Relaxed surfaces of Sc5Pt26Te10 (P2/m)

Miller indices refer to the conventional cell with roughly a = 9.0 Å, b = 11.2 Å, c = 9.0 Å, beta = 90.1°. A slab's termination, or an adsorbate's site, needn't be the most stable one. Unless it was free, the lattice is the bulk crystal's, which may come from another functional.

A (010) slab (52 Pt, 10 Sc and 20 Te atoms), relaxed in r2SCAN:
82
Lattice="8.9537 0 0 0.0332 17.8764 0 0 0 26.3352" pbc="T T F"
Pt 4.477 0 7.97
Te 6.3 0.907 9.388
Te 8.066 6.244 9.443
Te 0.921 11.633 9.443
Te 2.687 16.97 9.388
Te 0.912 2.668 9.467
Te 4.483 4.441 9.455
Te 2.704 8.036 9.451
Te 6.283 9.84 9.451
Te 4.504 13.436 9.455
Te 8.075 15.209 9.467
Pt 4.477 0 11.233
Pt 1.794 0.869 11.18
Pt 5.394 2.662 11.179
Pt 2.698 3.566 11.2
Pt 8.955 4.458 11.196
Pt 6.271 5.359 11.182
Pt 3.596 6.25 11.185
Pt 0.902 7.137 11.175
Pt 7.174 8.044 11.176
Pt 4.493 8.938 11.189
Pt 1.813 9.832 11.176
Pt 8.085 10.74 11.175
Pt 5.391 11.626 11.185
Pt 2.716 12.518 11.182
Pt 0.032 13.419 11.196
Pt 6.289 14.31 11.2
Pt 3.593 15.215 11.179
Pt 7.192 17.007 11.18
Pt 8.078 1.791 11.252
Pt 0.908 16.086 11.252
Sc 0.017 8.938 13.141
Sc 0 0 13.194
Pt 6.284 0.9 13.183
Sc 3.593 1.779 13.168
Pt 0.931 2.682 13.185
Sc 7.17 3.578 13.176
Pt 4.485 4.469 13.168
Sc 1.8 5.36 13.159
Pt 8.039 6.257 13.15
Sc 5.378 7.159 13.167
Pt 2.687 8.038 13.152
Pt 6.3 9.838 13.152
Sc 3.609 10.717 13.167
Pt 0.948 11.62 13.15
Sc 7.187 12.516 13.159
Pt 4.502 13.407 13.168
Sc 1.817 14.298 13.176
Pt 8.056 15.195 13.185
Sc 5.394 16.097 13.168
Pt 2.703 16.976 13.183
Pt 4.477 0 15.146
Pt 0.016 4.481 15.139
Pt 6.273 5.372 15.135
Pt 0.892 7.147 15.083
Pt 4.493 8.938 15.102
Pt 8.095 10.729 15.083
Pt 2.714 12.504 15.135
Pt 8.971 13.396 15.139
Pt 1.796 0.894 15.159
Pt 8.068 1.801 15.16
Pt 5.374 2.688 15.15
Pt 2.7 3.58 15.153
Pt 3.576 6.277 15.156
Pt 7.176 8.069 15.155
Pt 1.811 9.807 15.155
Pt 5.411 11.6 15.156
Pt 6.287 14.297 15.153
Pt 3.613 15.188 15.15
Pt 0.919 16.075 15.16
Pt 7.19 16.982 15.159
Te 6.266 0.902 16.884
Te 0.904 2.694 16.892
Te 4.488 4.497 16.88
Te 8.058 6.271 16.868
Te 2.671 8.032 16.947
Te 6.316 9.845 16.947
Te 0.929 11.606 16.868
Te 4.499 13.379 16.88
Te 8.083 15.182 16.892
Te 2.72 16.974 16.884
Pt 4.493 8.938 18.365

A (010) slab (26 Pt, 5 Sc and 10 Te atoms), relaxed in r2SCAN with the first 20 atoms held:
41
Lattice="8.9382 0 0 -0.0166 8.9536 0 0 0 24.4241" pbc="T T F"
Pt 4.469 0 11.198
Pt 1.787 0.898 11.226
Pt 8.062 1.801 11.162
Pt 5.352 2.684 11.188
Pt 2.658 3.582 11.175
Pt -0.008 4.477 11.241
Pt 6.264 5.372 11.175
Pt 3.57 6.27 11.188
Pt 0.859 7.153 11.162
Pt 7.135 8.055 11.226
Sc 0 0 13.168
Pt 6.255 0.938 13.168
Sc 3.566 1.789 13.168
Pt 0.89 2.677 13.168
Sc 7.139 3.58 13.168
Pt 4.461 4.477 13.168
Sc 1.783 5.374 13.168
Pt 8.031 6.277 13.168
Sc 5.356 7.165 13.168
Pt 2.666 8.016 13.168
Pt -0.008 4.477 7.932
Te 0.903 2.679 9.377
Te 8.018 6.274 9.377
Te 6.265 0.9 9.462
Te 4.461 4.477 9.457
Te 2.657 8.054 9.462
Pt 4.469 0 15.133
Pt 1.786 0.888 15.14
Pt 8.04 1.791 15.146
Pt 2.675 3.58 15.14
Pt -0.008 4.477 15.134
Pt 6.246 5.374 15.14
Pt 0.881 7.162 15.146
Pt 7.135 8.065 15.14
Pt 5.355 2.686 15.15
Pt 3.567 6.268 15.15
Te 6.251 0.889 16.884
Te 0.889 2.689 16.877
Te 4.461 4.477 16.88
Te 8.032 6.265 16.877
Te 2.67 8.065 16.884
